Relaxed structures: F-43m ZnS(110) on R-3m SrUO4(11-20)

2 cells of ZnS(110) on 1 of SrUO4(11-20), with [1-12] along [1-10-1]; the film is strained by +2.8% and −0.3% in the plane and −0.9% along its normal. The learned potential PET-MAD placed the film on the substrate, for up to three pairs of terminations. DFT then relaxed up to 6 Å on each side of the interface, with the rest of the substrate held and the rest of the film rigid, and the same atoms of each slab alone.

The interface (40 O, 20 S, 10 Sr, 10 U and 20 Zn atoms), relaxed in r2SCAN+rVV10:
100
Lattice="6.5825 0 0 -2.3162 6.3541 0 0 0 50.4" pbc="T T F"
O 5.156 0.599 6.709
O 3.001 2.038 6.707
Sr -1.148 3.164 6.697
O 1.317 4.263 6.733
O -0.845 5.714 6.715
U 0.997 6.339 6.941
O 0.273 2.541 8.609
O 4.006 3.794 8.597
U 2.141 3.166 8.681
Sr -2.304 6.346 8.667
O 2.384 0.862 8.807
O 1.905 5.478 8.81
O 5.141 0.683 10.697
O 3.02 2.325 10.656
Sr -1.155 3.175 10.66
O 1.252 4.026 10.665
O -0.872 5.668 10.696
U 0.979 6.349 10.716
Sr 0 0 12.63
O 2.446 0.892 12.63
O 0.279 2.501 12.63
U 2.133 3.177 12.63
O 3.987 3.853 12.63
O 1.82 5.462 12.63
U 3.291 0 14.582
O 5.146 0.676 14.582
O 2.978 2.285 14.582
Sr -1.158 3.177 14.582
O 1.288 4.069 14.582
O -0.879 5.678 14.582
Sr 0 0 16.535
O 2.446 0.892 16.535
O 0.279 2.501 16.535
U 2.133 3.177 16.535
O 3.987 3.853 16.535
O 1.82 5.462 16.535
U 3.291 0 18.487
O 5.146 0.676 18.487
O 2.978 2.285 18.487
Sr -1.158 3.177 18.487
O 1.288 4.069 18.487
O -0.879 5.678 18.487
O 0.258 2.503 20.426
U 2.103 3.171 20.43
O 1.844 5.486 20.402
Sr 0.024 0.006 20.471
O 2.443 0.9 20.47
O 3.958 3.836 20.472
O 1.264 4.055 22.28
O 5.196 0.703 22.36
U 1.039 6.338 22.374
Sr 5.314 3.23 22.464
O 2.966 2.228 22.563
O -0.859 5.761 22.566
O 0.2 2.564 24.162
O 1.775 5.517 24.151
U 1.978 3.247 24.328
Sr 6.522 0.086 24.498
O 3.858 3.841 24.808
O 2.209 1.35 25.083
Zn 2.933 0.383 26.641
Zn 4.921 3.454 26.597
S 0.471 4.397 26.586
S 5.048 1.193 26.713
S 3.778 4.384 28.431
S 1.697 1.21 28.481
Zn 1.58 3.561 28.485
Zn 6.109 0.384 28.569
Zn 4.892 3.567 30.339
Zn 2.785 0.389 30.367
S 4.961 1.216 30.403
S 0.499 4.388 30.369
S 1.672 1.208 32.249
S 3.805 4.385 32.249
Zn 6.073 0.386 32.25
Zn 1.624 3.563 32.25
Zn 2.782 0.386 34.132
S 4.963 1.208 34.131
Zn 4.915 3.563 34.132
S 0.514 4.385 34.131
Zn 6.073 0.386 36.014
S 1.672 1.208 36.013
Zn 1.624 3.563 36.014
S 3.805 4.385 36.013
Zn 2.782 0.386 37.896
S 4.963 1.208 37.895
Zn 4.915 3.563 37.896
S 0.514 4.385 37.895
Zn 6.08 0.38 39.75
Zn 1.631 3.557 39.75
S 1.685 1.201 39.792
S 3.818 4.378 39.792
S 4.966 1.21 41.643
S 0.517 4.387 41.643
Zn 2.785 0.39 41.731
Zn 4.918 3.567 41.731
Zn 6.377 0.15 43.084
Zn 1.928 3.327 43.084
S 1.732 1.154 43.638
S 3.866 4.331 43.638

The strained slab of F-43m ZnS(110) alone (20 S and 20 Zn atoms), relaxed in r2SCAN+rVV10:
40
Lattice="6.5825 0 0 -2.3162 6.3541 0 0 0 30.24" pbc="T T F"
S 5.028 1.141 6.554
S 0.58 4.319 6.554
Zn 3.091 0.137 7.109
Zn 5.226 3.314 7.108
Zn 6.08 0.375 8.461
Zn 1.631 3.552 8.461
S 1.678 1.195 8.553
S 3.813 4.37 8.551
Zn 2.795 0.364 10.443
S 4.982 1.184 10.403
Zn 4.928 3.541 10.443
S 0.533 4.362 10.403
Zn 6.077 0.373 12.299
S 1.676 1.195 12.298
Zn 1.628 3.55 12.299
S 3.809 4.372 12.298
Zn 2.786 0.373 14.18
S 4.967 1.195 14.179
Zn 4.919 3.55 14.18
S 0.518 4.372 14.179
Zn 6.077 0.373 16.062
S 1.676 1.195 16.061
Zn 1.628 3.55 16.062
S 3.809 4.372 16.061
Zn 2.786 0.373 17.944
S 4.967 1.195 17.943
Zn 4.919 3.55 17.944
S 0.518 4.372 17.943
Zn 6.084 0.367 19.798
S 1.689 1.188 19.84
Zn 1.634 3.544 19.798
S 3.822 4.365 19.84
S 4.97 1.197 21.692
S 0.521 4.374 21.692
Zn 2.788 0.377 21.78
Zn 4.922 3.554 21.78
Zn 6.381 0.137 23.132
Zn 1.931 3.314 23.132
S 1.736 1.141 23.686
S 3.869 4.318 23.686
